Relaxed point defects in Cu2ZrBr6 (R-3)

Each is one defect in a periodic cell, named by the atoms that it adds and removes. Nearby atoms may have rearranged, and its site needn't be the most stable one. Unless it was free, the lattice is the bulk crystal's, which may come from another functional.

Zn in place of one Cu atom (Br36Cu11ZnZr6, charge +1), relaxed in r2SCAN+rVV10:
54
Lattice="3.3308 9.6153 -6.258 9.9925 1.9231 6.258 9.9925 -1.9231 -6.258" pbc="T T T"
Br 11.188 3.91 -7.808
Br 7.85 5.654 -7.826
Br 14.356 5.759 -7.758
Br 11.141 7.748 -7.756
Br 17.669 7.758 -7.833
Cu 9.978 1.882 -7.682
Cu 6.61 7.651 -7.649
Zn 13.337 7.679 -6.426
Zr 13.346 3.72 -6.328
Cu 13.361 -0.05 -4.872
Cu 16.682 5.73 -4.898
Cu 9.962 5.774 -4.873
Br 12.34 5.767 -4.758
Br 15.481 7.787 -4.769
Br 12.165 9.481 -4.759
Br 8.993 -0.037 -4.718
Br 12.188 2.015 -4.716
Br 8.795 3.744 -4.7
Br 15.431 3.743 -4.722
Br 19.017 5.737 -4.699
Br 5.686 5.76 -4.724
Br 22.167 7.797 -4.729
Br 8.856 7.852 -4.707
Br 5.464 9.499 -4.725
Br 18.781 9.476 -4.705
Br 4.37 3.891 -1.665
Br 4.526 0.044 -1.649
Br 17.852 0.128 -1.601
Br 7.799 1.788 -1.579
Br 14.399 1.87 -1.632
Br 10.934 3.858 -1.594
Br 17.624 3.876 -1.579
Br 7.839 5.944 -1.564
Br 14.543 5.919 -1.599
Br 11.151 7.56 -1.58
Br 14.272 9.639 -1.598
Br 11.145 -0.066 -1.499
Cu 6.738 3.878 -1.44
Cu 13.27 3.966 -1.387
Cu 10.034 9.627 -1.401
Zr 6.561 0.018 -0.07
Zr 13.408 0.083 -0.066
Zr 9.99 5.775 -0.023
Zr 16.665 5.782 -0.019
Zr 13.306 11.532 -0.013
Cu 13.327 7.664 1.345
Cu 10.009 1.929 1.365
Cu 16.637 1.896 1.351
Br 5.722 1.919 1.524
Br 12.356 1.873 1.545
Br 8.842 3.963 1.524
Br 15.499 3.961 1.502
Br 12.12 5.648 1.53
Br 11.171 3.704 4.697

Zn in place of one Cu atom (Br36Cu11ZnZr6, charge -1), loosely relaxed in r2SCAN+rVV10:
54
Lattice="3.3308 9.6153 -6.258 9.9925 1.9231 6.258 9.9925 -1.9231 -6.258" pbc="T T T"
Br 12.218 5.933 -10.949
Zn 13.269 7.727 -8.72
Br 11.224 3.99 -7.864
Br 10.861 7.687 -7.759
Br 17.609 7.71 -7.833
Cu 10.02 1.986 -7.654
Br 14.525 5.648 -7.75
Cu 6.743 7.714 -7.689
Zr 13.353 3.883 -6.263
Zr 9.969 9.599 -6.254
Zr 16.629 9.609 -6.257
Zr 6.671 3.833 -6.24
Cu 9.975 5.769 -4.863
Cu 13.289 0.015 -4.797
Cu 16.653 5.744 -4.839
Br 9.047 -0.095 -4.679
Br 5.539 2.045 -4.676
Br 12.141 2.059 -4.728
Br 8.814 3.721 -4.703
Br 15.459 3.722 -4.657
Br 5.686 5.74 -4.695
Br 12.333 5.755 -4.706
Br 19.012 5.756 -4.712
Br 15.495 7.798 -4.704
Br 5.417 9.516 -4.685
Br 12.13 9.499 -4.728
Br 18.783 9.524 -4.684
Br 8.824 7.81 -4.642
Br 17.83 0.081 -1.578
Br 7.808 1.792 -1.558
Br 4.283 3.863 -1.568
Br 7.878 5.834 -1.558
Br 17.803 7.547 -1.552
Br 14.363 9.611 -1.59
Br 4.466 0.184 -1.527
Br 11.212 0.177 -1.536
Br 14.553 1.789 -1.523
Br 11.009 3.888 -1.55
Br 17.659 3.864 -1.533
Br 14.533 5.856 -1.536
Br 11.166 7.579 -1.53
Cu 6.621 3.832 -1.413
Cu 13.361 3.804 -1.403
Cu 9.955 9.596 -1.421
Zr 9.997 5.765 0.006
Cu 9.976 1.921 1.386
Cu 16.678 1.911 1.442
Cu 13.319 7.688 1.469
Br 5.641 1.873 1.587
Br 12.325 1.903 1.578
Br 8.824 3.974 1.553
Br 12.134 5.659 1.564
Br 11.129 3.755 4.642
Zr 10.011 1.916 6.123

Zn in place of one Cu atom (Br36Cu11ZnZr6, atomic moments summing to 0.7 μB), relaxed in r2SCAN+rVV10:
54
Lattice="3.3308 9.6153 -6.258 9.9925 1.9231 6.258 9.9925 -1.9231 -6.258" pbc="T T T"
Br 12.182 5.893 -10.975
Br 11.197 3.945 -7.835
Br 14.378 5.729 -7.755
Br 11.116 7.746 -7.751
Br 17.646 7.713 -7.824
Cu 10 1.925 -7.678
Cu 6.659 7.679 -7.694
Zn 13.327 7.682 -6.449
Zr 13.347 3.747 -6.314
Cu 13.299 0.041 -4.87
Cu 16.649 5.713 -4.889
Cu 9.977 5.79 -4.893
Br 15.466 7.777 -4.755
Br 9.019 -0.023 -4.72
Br 12.101 2.052 -4.702
Br 15.432 3.705 -4.703
Br 8.796 3.765 -4.71
Br 18.992 5.728 -4.708
Br 5.686 5.751 -4.72
Br 12.349 5.761 -4.747
Br 8.846 7.842 -4.695
Br 5.485 9.516 -4.72
Br 12.156 9.493 -4.748
Br 18.816 9.488 -4.68
Br 4.5 0.1 -1.625
Br 17.877 0.102 -1.586
Br 7.818 1.797 -1.572
Br 14.495 1.833 -1.611
Br 4.335 3.843 -1.64
Br 10.965 3.871 -1.588
Br 17.641 3.878 -1.574
Br 7.84 5.902 -1.566
Br 14.528 5.886 -1.582
Br 11.145 7.572 -1.565
Br 17.83 7.569 -1.574
Br 14.303 9.637 -1.57
Br 11.14 -0.046 -1.486
Cu 6.688 3.857 -1.447
Cu 13.314 3.87 -1.437
Cu 10 9.637 -1.391
Zr 6.589 0.019 -0.053
Zr 0.017 0.008 0.002
Zr 13.382 0.045 -0.042
Zr 9.988 5.769 -0.025
Zr 16.662 5.775 -0.022
Cu 10.03 1.921 1.363
Cu 16.656 1.898 1.381
Cu 13.326 7.683 1.366
Br 8.844 3.95 1.518
Br 15.524 3.97 1.52
Br 12.121 5.662 1.531
Br 5.661 1.898 1.558
Br 12.371 1.889 1.56
Br 11.144 3.718 4.674
